Relaxed structures from a DFT study of CH2C(CH2)NH2 adsorbed on Si-terminated NiSi2(111)

They can include metastable forms and reference structures, such as a clean host or a free molecule. Learned potentials proposed many of the starting structures, and made any amorphous part.

A slab (C3H6NNi36Si72), relaxed in rev-vdW-DF2 with the first 54 atoms held:
118
Lattice="11.5344 0 0 -5.7672 9.9891 0 0 0 27.5" pbc="T T F"
Si 0 2.22 6
Si 3.845 2.22 6
Si 7.69 2.22 6
Si -1.922 5.55 6
Si 1.922 5.55 6
Si 5.767 5.55 6
Si -3.845 8.879 6
Si 0 8.879 6
Si 3.845 8.879 6
Ni 1.922 1.11 6.785
Ni 5.767 1.11 6.785
Ni 9.612 1.11 6.785
Ni 0 4.44 6.785
Ni 3.845 4.44 6.785
Ni 7.69 4.44 6.785
Ni -1.922 7.769 6.785
Ni 1.922 7.769 6.785
Ni 5.767 7.769 6.785
Si 0 0 7.57
Si 3.845 0 7.57
Si 7.69 0 7.57
Si -1.922 3.33 7.57
Si 1.922 3.33 7.57
Si 5.767 3.33 7.57
Si -3.845 6.659 7.57
Si 0 6.659 7.57
Si 3.845 6.659 7.57
Si 1.922 1.11 9.139
Si 5.767 1.11 9.139
Si 9.612 1.11 9.139
Si 0 4.44 9.139
Si 3.845 4.44 9.139
Si 7.69 4.44 9.139
Si -1.922 7.769 9.139
Si 1.922 7.769 9.139
Si 5.767 7.769 9.139
Ni 0 0 9.924
Ni 3.845 0 9.924
Ni 7.69 0 9.924
Ni -1.922 3.33 9.924
Ni 1.922 3.33 9.924
Ni 5.767 3.33 9.924
Ni -3.845 6.659 9.924
Ni 0 6.659 9.924
Ni 3.845 6.659 9.924
Si 0 2.22 10.709
Si 3.845 2.22 10.709
Si 7.69 2.22 10.709
Si -1.922 5.55 10.709
Si 1.922 5.55 10.709
Si 5.767 5.55 10.709
Si -3.845 8.879 10.709
Si 0 8.879 10.709
Si 3.845 8.879 10.709
Si -1.902 3.309 12.268
Si 1.956 3.317 12.275
Si 5.814 3.309 12.268
Si -3.812 6.643 12.272
Si 0.033 6.638 12.277
Si 3.877 6.639 12.278
Si -5.741 9.971 12.276
Si -1.883 9.971 12.277
Si 1.955 9.961 12.275
Ni 0.015 2.214 13.041
Ni 3.902 2.213 13.043
Ni 7.726 2.181 13.085
Ni -1.894 5.525 13.059
Ni 1.957 5.529 13.072
Ni 5.81 5.526 13.059
Ni -3.81 8.857 13.066
Ni 0.035 8.856 13.066
Ni 3.881 8.857 13.067
Si 1.96 1.106 13.749
Si 0.032 4.422 13.848
Si 3.889 4.422 13.85
Si 7.727 4.405 13.85
Si -1.883 7.745 13.844
Si 5.803 7.744 13.846
Si 5.798 1.078 13.877
Si 9.658 1.079 13.878
Si 1.961 7.75 13.862
Si 0.036 2.212 15.43
Si 3.918 2.213 15.431
Si -1.874 5.516 15.433
Si 5.829 5.516 15.433
Si 7.744 2.147 15.468
Si 1.977 5.508 15.46
Si 0.064 8.831 15.463
Si 3.893 8.831 15.464
Si -3.789 8.87 15.458
Ni 1.977 1.144 15.985
Ni 5.802 1.048 16.199
Ni 9.687 1.048 16.197
Ni 0.037 4.424 16.163
Ni 3.92 4.425 16.165
Ni 7.746 4.373 16.157
Ni -1.877 7.741 16.15
Ni 1.979 7.721 16.175
Ni 5.835 7.741 16.153
Si -3.79 6.601 16.832
Si -1.86 3.273 16.887
Si 1.976 3.294 16.873
Si 5.814 3.274 16.886
Si 0.034 6.638 16.895
Si 3.92 6.638 16.896
Si 1.977 9.947 16.927
Si -5.615 9.977 16.919
Si -1.964 9.977 16.919
C 0.683 0.104 18.872
C 3.264 0.106 18.87
H 0.696 1.185 19.055
H 3.247 1.188 19.051
C -3.794 9.459 19.124
H -1.684 9.621 19.429
H 5.63 9.615 19.427
H -2.926 7.636 19.482
H 6.879 7.633 19.482
N -3.792 8.174 19.499

A slab (C3H6NNi36Si72), relaxed in rev-vdW-DF2 with the first 54 atoms held:
118
Lattice="11.5344 0 0 -5.7672 9.9891 0 0 0 27.5" pbc="T T F"
Si 0 2.22 6
Si 3.845 2.22 6
Si 7.69 2.22 6
Si -1.922 5.55 6
Si 1.922 5.55 6
Si 5.767 5.55 6
Si -3.845 8.879 6
Si 0 8.879 6
Si 3.845 8.879 6
Ni 1.922 1.11 6.785
Ni 5.767 1.11 6.785
Ni 9.612 1.11 6.785
Ni 0 4.44 6.785
Ni 3.845 4.44 6.785
Ni 7.69 4.44 6.785
Ni -1.922 7.769 6.785
Ni 1.922 7.769 6.785
Ni 5.767 7.769 6.785
Si 0 0 7.57
Si 3.845 0 7.57
Si 7.69 0 7.57
Si -1.922 3.33 7.57
Si 1.922 3.33 7.57
Si 5.767 3.33 7.57
Si -3.845 6.659 7.57
Si 0 6.659 7.57
Si 3.845 6.659 7.57
Si 1.922 1.11 9.139
Si 5.767 1.11 9.139
Si 9.612 1.11 9.139
Si 0 4.44 9.139
Si 3.845 4.44 9.139
Si 7.69 4.44 9.139
Si -1.922 7.769 9.139
Si 1.922 7.769 9.139
Si 5.767 7.769 9.139
Ni 0 0 9.924
Ni 3.845 0 9.924
Ni 7.69 0 9.924
Ni -1.922 3.33 9.924
Ni 1.922 3.33 9.924
Ni 5.767 3.33 9.924
Ni -3.845 6.659 9.924
Ni 0 6.659 9.924
Ni 3.845 6.659 9.924
Si 0 2.22 10.709
Si 3.845 2.22 10.709
Si 7.69 2.22 10.709
Si -1.922 5.55 10.709
Si 1.922 5.55 10.709
Si 5.767 5.55 10.709
Si -3.845 8.879 10.709
Si 0 8.879 10.709
Si 3.845 8.879 10.709
Si -1.891 3.307 12.277
Si 1.961 3.308 12.275
Si 5.8 3.312 12.278
Si -3.813 6.641 12.273
Si 0.035 6.643 12.277
Si 3.88 6.654 12.27
Si -5.745 9.962 12.27
Si -1.891 9.969 12.278
Si 1.95 9.973 12.273
Ni 0.034 2.18 13.046
Ni 1.974 5.54 13.046
Ni 3.885 2.197 13.064
Ni 7.724 2.199 13.06
Ni -1.892 5.532 13.064
Ni 5.8 5.541 13.057
Ni -3.821 8.856 13.057
Ni 0.036 8.86 13.06
Ni 3.865 8.868 13.09
Si 1.96 1.082 13.848
Si 0.046 4.413 13.765
Si 3.888 4.421 13.848
Si 7.72 4.419 13.839
Si -1.889 7.753 13.838
Si 5.811 1.085 13.861
Si 9.646 1.101 13.886
Si 1.947 7.745 13.886
Si 5.792 7.755 13.858
Si 0.065 2.163 15.436
Si 3.901 2.188 15.444
Si 2.005 5.522 15.436
Si 5.831 5.535 15.438
Si -3.8 8.832 15.438
Si 7.733 2.189 15.46
Si -1.856 5.511 15.466
Si 0.049 8.857 15.46
Si 3.865 8.868 15.476
Ni 0.105 4.38 16.009
Ni 7.745 4.412 16.129
Ni -1.872 7.736 16.128
Ni 1.986 1.053 16.155
Ni 5.815 1.083 16.168
Ni 9.656 1.114 16.206
Ni 3.926 4.413 16.155
Ni 1.941 7.729 16.206
Ni 5.794 7.754 16.166
Si 1.987 3.293 16.85
Si 5.841 3.309 16.885
Si -1.808 3.385 16.945
Si 0.009 6.533 16.945
Si -3.805 6.636 16.901
Si 3.878 6.628 16.892
Si -1.868 9.936 16.885
Si -5.723 9.977 16.892
Si 1.966 9.964 16.927
C -1.68 3.931 18.921
C -0.407 6.15 18.92
H 8.92 4.485 19.07
H -1.358 6.677 19.064
C -0.5 4.729 19.206
H -1.701 2.978 19.47
H 0.402 6.65 19.471
H 0.653 3.072 19.594
N 0.615 4.09 19.58
H 1.512 4.571 19.594
